Relaxed structures from a DFT study of F at the Σ3 (111)[1-10] symmetric tilt grain boundary (coherent twin) in fcc Cu

They can include metastable forms and reference structures, such as a clean host or a free molecule. Learned potentials proposed many of the starting structures, and made any amorphous part.

A bicrystal and its third vector (Cu143F), relaxed in r2SCAN:
144
Lattice="7.5851 -4.3793 -0.0002 7.5851 4.3793 -0.0001 -0.0006 0.0004 24.7801" pbc="T T T"
Cu 5.047 -2.181 0.001
Cu 7.575 -2.182 -0.002
Cu 10.104 -2.182 -0.001
Cu 1.255 0.008 -0.001
Cu 3.782 0.008 0
Cu 6.31 0.007 0.001
Cu 8.84 0.008 0.001
Cu 11.368 0.008 0.001
Cu 13.896 0.007 0.001
Cu 5.047 2.198 -0.001
Cu 7.575 2.197 0.001
Cu 10.103 2.197 -0.001
Cu 6.311 -2.911 2.066
Cu 8.838 -2.911 2.067
Cu 2.518 -0.723 2.068
Cu 5.044 -0.721 2.069
Cu 7.575 -0.723 2.066
Cu 10.103 -0.724 2.067
Cu 12.632 -0.722 2.067
Cu 3.783 1.468 2.068
Cu 6.31 1.467 2.067
Cu 8.839 1.468 2.068
Cu 11.367 1.468 2.067
Cu 7.577 3.658 2.067
Cu 7.574 -3.641 4.129
Cu 3.781 -1.451 4.132
Cu 6.309 -1.451 4.127
Cu 8.839 -1.451 4.129
Cu 11.367 -1.45 4.131
Cu 2.518 0.738 4.128
Cu 5.046 0.739 4.132
Cu 7.574 0.737 4.126
Cu 10.103 0.737 4.126
Cu 12.632 0.739 4.126
Cu 6.311 2.928 4.126
Cu 8.838 2.927 4.131
Cu 5.047 -2.18 6.193
Cu 7.569 -2.178 6.181
Cu 10.105 -2.178 6.193
Cu 1.252 0.005 6.192
Cu 3.781 0.009 6.196
Cu 6.31 0.007 6.193
Cu 8.839 0.012 6.191
Cu 11.366 0.015 6.191
Cu 13.892 0.006 6.191
Cu 5.049 2.202 6.186
Cu 7.568 2.195 6.191
Cu 10.101 2.194 6.185
Cu 8.832 -2.907 8.223
Cu 2.518 -0.723 8.249
Cu 3.784 1.469 8.25
Cu 6.312 -2.911 8.251
Cu 5.037 -0.716 8.262
Cu 7.575 -0.723 8.251
Cu 10.104 -0.723 8.255
Cu 12.626 -0.722 8.252
Cu 6.302 1.466 8.255
Cu 8.836 1.474 8.252
Cu 11.365 1.477 8.255
Cu 7.576 3.658 8.255
Cu 7.53 -3.644 10.315
Cu 3.78 -1.45 10.32
Cu 6.303 -1.446 10.323
Cu 8.82 -1.411 10.315
Cu 11.384 -1.434 10.316
Cu 5.044 0.74 10.32
Cu 7.573 0.736 10.32
Cu 10.109 0.741 10.321
Cu 12.633 0.741 10.32
Cu 6.311 2.922 10.321
Cu 8.832 2.904 10.316
F 2.217 0.906 10.541
Cu 5.033 -2.178 12.393
Cu 7.556 -2.17 12.406
Cu 10.109 -2.158 12.434
Cu 1.237 -0.008 12.435
Cu 3.797 0 12.411
Cu 6.302 0.019 12.393
Cu 8.831 0.007 12.396
Cu 11.366 0.006 12.393
Cu 13.893 0.016 12.396
Cu 5.044 2.199 12.39
Cu 7.576 2.201 12.393
Cu 10.102 2.2 12.39
Cu 7.57 -3.634 14.466
Cu 3.775 -1.452 14.467
Cu 8.831 -1.451 14.466
Cu 6.3 -1.445 14.471
Cu 11.37 -1.449 14.467
Cu 2.517 0.739 14.462
Cu 5.043 0.745 14.467
Cu 7.569 0.741 14.462
Cu 10.098 0.739 14.465
Cu 12.627 0.742 14.462
Cu 6.308 2.932 14.465
Cu 8.838 2.925 14.467
Cu 6.308 -2.91 16.527
Cu 8.836 -2.909 16.53
Cu 2.514 -0.719 16.529
Cu 5.041 -0.718 16.527
Cu 7.573 -0.72 16.527
Cu 10.1 -0.72 16.525
Cu 12.627 -0.719 16.525
Cu 3.778 1.47 16.529
Cu 6.306 1.47 16.527
Cu 8.834 1.471 16.525
Cu 11.364 1.471 16.527
Cu 7.572 3.66 16.525
Cu 5.044 -2.179 18.588
Cu 7.572 -2.18 18.59
Cu 10.1 -2.179 18.591
Cu 1.25 0.009 18.591
Cu 3.779 0.01 18.592
Cu 6.307 0.009 18.588
Cu 8.837 0.01 18.588
Cu 11.364 0.01 18.588
Cu 13.893 0.009 18.588
Cu 5.044 2.2 18.589
Cu 7.572 2.2 18.589
Cu 10.1 2.199 18.589
Cu 7.573 0.739 20.65
Cu 12.629 0.739 20.65
Cu 7.572 -3.64 20.652
Cu 3.781 -1.451 20.652
Cu 6.308 -1.45 20.653
Cu 8.837 -1.449 20.652
Cu 11.366 -1.45 20.652
Cu 2.516 0.739 20.653
Cu 5.045 0.739 20.652
Cu 10.101 0.739 20.653
Cu 6.309 2.929 20.653
Cu 8.837 2.928 20.652
Cu 6.309 -2.911 22.713
Cu 8.838 -2.911 22.713
Cu 2.517 -0.721 22.714
Cu 5.045 -0.721 22.714
Cu 7.574 -0.721 22.713
Cu 10.102 -0.722 22.714
Cu 12.63 -0.721 22.713
Cu 3.781 1.468 22.713
Cu 6.31 1.468 22.713
Cu 8.838 1.468 22.713
Cu 11.366 1.468 22.713
Cu 7.574 3.658 22.714

A bicrystal and its third vector (Cu71F), relaxed in r2SCAN:
72
Lattice="5.0567 4.3793 -0.0005 -2.5284 4.3793 -0.0013 0.0024 -0.0058 24.7901" pbc="T T T"
Cu -0.015 2.202 -0.002
Cu 2.515 2.201 -0.002
Cu -1.278 4.392 0
Cu 1.251 4.391 -0.002
Cu 3.778 4.391 -0.002
Cu 2.514 6.581 0
Cu 1.255 1.471 2.066
Cu -0.01 3.658 2.067
Cu 2.517 3.657 2.067
Cu 1.253 5.849 2.066
Cu 3.782 5.848 2.068
Cu 2.516 8.039 2.065
Cu -0.002 0.738 4.126
Cu -1.27 2.931 4.126
Cu 1.26 2.929 4.133
Cu -0.005 5.117 4.128
Cu 2.522 5.116 4.125
Cu 1.258 7.306 4.129
Cu -0.004 2.195 6.177
Cu 2.533 2.197 6.195
Cu -1.262 4.386 6.199
Cu 1.266 4.387 6.194
Cu 3.793 4.386 6.189
Cu 2.532 6.574 6.183
Cu 1.266 1.474 8.244
Cu 0.005 3.652 8.25
Cu 1.27 5.847 8.249
Cu 2.525 3.652 8.26
Cu 3.799 5.843 8.252
Cu 2.538 8.032 8.255
Cu 0.003 0.747 10.312
Cu -1.275 2.879 10.319
Cu 1.266 2.935 10.303
Cu 2.532 5.102 10.313
Cu 1.281 7.326 10.307
F -0.139 5.063 10.703
Cu -0.001 2.184 12.403
Cu 2.532 2.212 12.414
Cu -1.295 4.352 12.448
Cu 1.293 4.359 12.422
Cu 3.794 4.379 12.383
Cu 2.526 6.562 12.394
Cu -0.005 0.722 14.474
Cu -1.262 2.914 14.479
Cu 1.26 2.908 14.47
Cu 0.004 5.105 14.464
Cu 2.531 5.108 14.471
Cu 1.266 7.288 14.468
Cu 1.263 1.454 16.535
Cu 0.001 3.645 16.534
Cu 2.525 3.644 16.528
Cu 1.262 5.832 16.536
Cu 3.791 5.835 16.531
Cu 2.524 8.021 16.535
Cu -0.007 2.186 18.598
Cu 2.522 2.188 18.595
Cu -1.27 4.375 18.593
Cu 1.259 4.374 18.598
Cu 3.786 4.377 18.595
Cu 2.523 6.564 18.597
Cu -0.008 0.727 20.66
Cu -1.273 2.917 20.662
Cu 1.256 2.916 20.66
Cu -0.008 5.106 20.656
Cu 2.521 5.107 20.66
Cu 1.257 7.296 20.657
Cu 1.254 1.459 22.721
Cu 2.519 3.648 22.72
Cu -0.01 3.65 22.721
Cu 1.255 5.839 22.722
Cu 3.781 5.838 22.721
Cu 2.519 8.029 22.723

A bicrystal and its third vector (Cu35F), relaxed in r2SCAN:
36
Lattice="3.7926 2.1896 0.0001 -3.7926 2.1896 -0.0002 0.0009 -0.0005 24.7971" pbc="T T T"
Cu -1.282 1.47 2.066
Cu 1.245 1.474 2.066
Cu -0.016 3.663 2.066
Cu -0.018 0.743 4.132
Cu -1.282 2.932 4.12
Cu 1.246 2.932 4.132
Cu -2.539 2.207 6.188
Cu -0.025 2.207 6.189
Cu 2.511 2.194 6.188
Cu -1.282 1.464 8.247
Cu 1.239 1.477 8.248
Cu -0.01 3.667 8.248
Cu -0.019 0.743 10.289
Cu 1.245 2.933 10.289
F -1.28 2.931 10.718
Cu -2.575 2.185 12.42
Cu 0.013 2.185 12.422
Cu 2.511 2.236 12.42
Cu -0.017 0.742 14.471
Cu -1.281 2.932 14.481
Cu 1.247 2.932 14.471
Cu -1.281 1.469 16.536
Cu 1.245 1.474 16.536
Cu -0.014 3.663 16.536
Cu -2.542 2.203 18.599
Cu -0.019 2.203 18.599
Cu 2.512 2.199 18.599
Cu -0.016 0.742 20.66
Cu -1.28 2.931 20.668
Cu 1.248 2.931 20.66
Cu -1.28 1.471 22.726
Cu 1.247 1.472 22.726
Cu -0.015 3.662 22.726
Cu -2.543 2.203 24.794
Cu -0.019 2.203 24.794
Cu 2.512 2.2 24.794
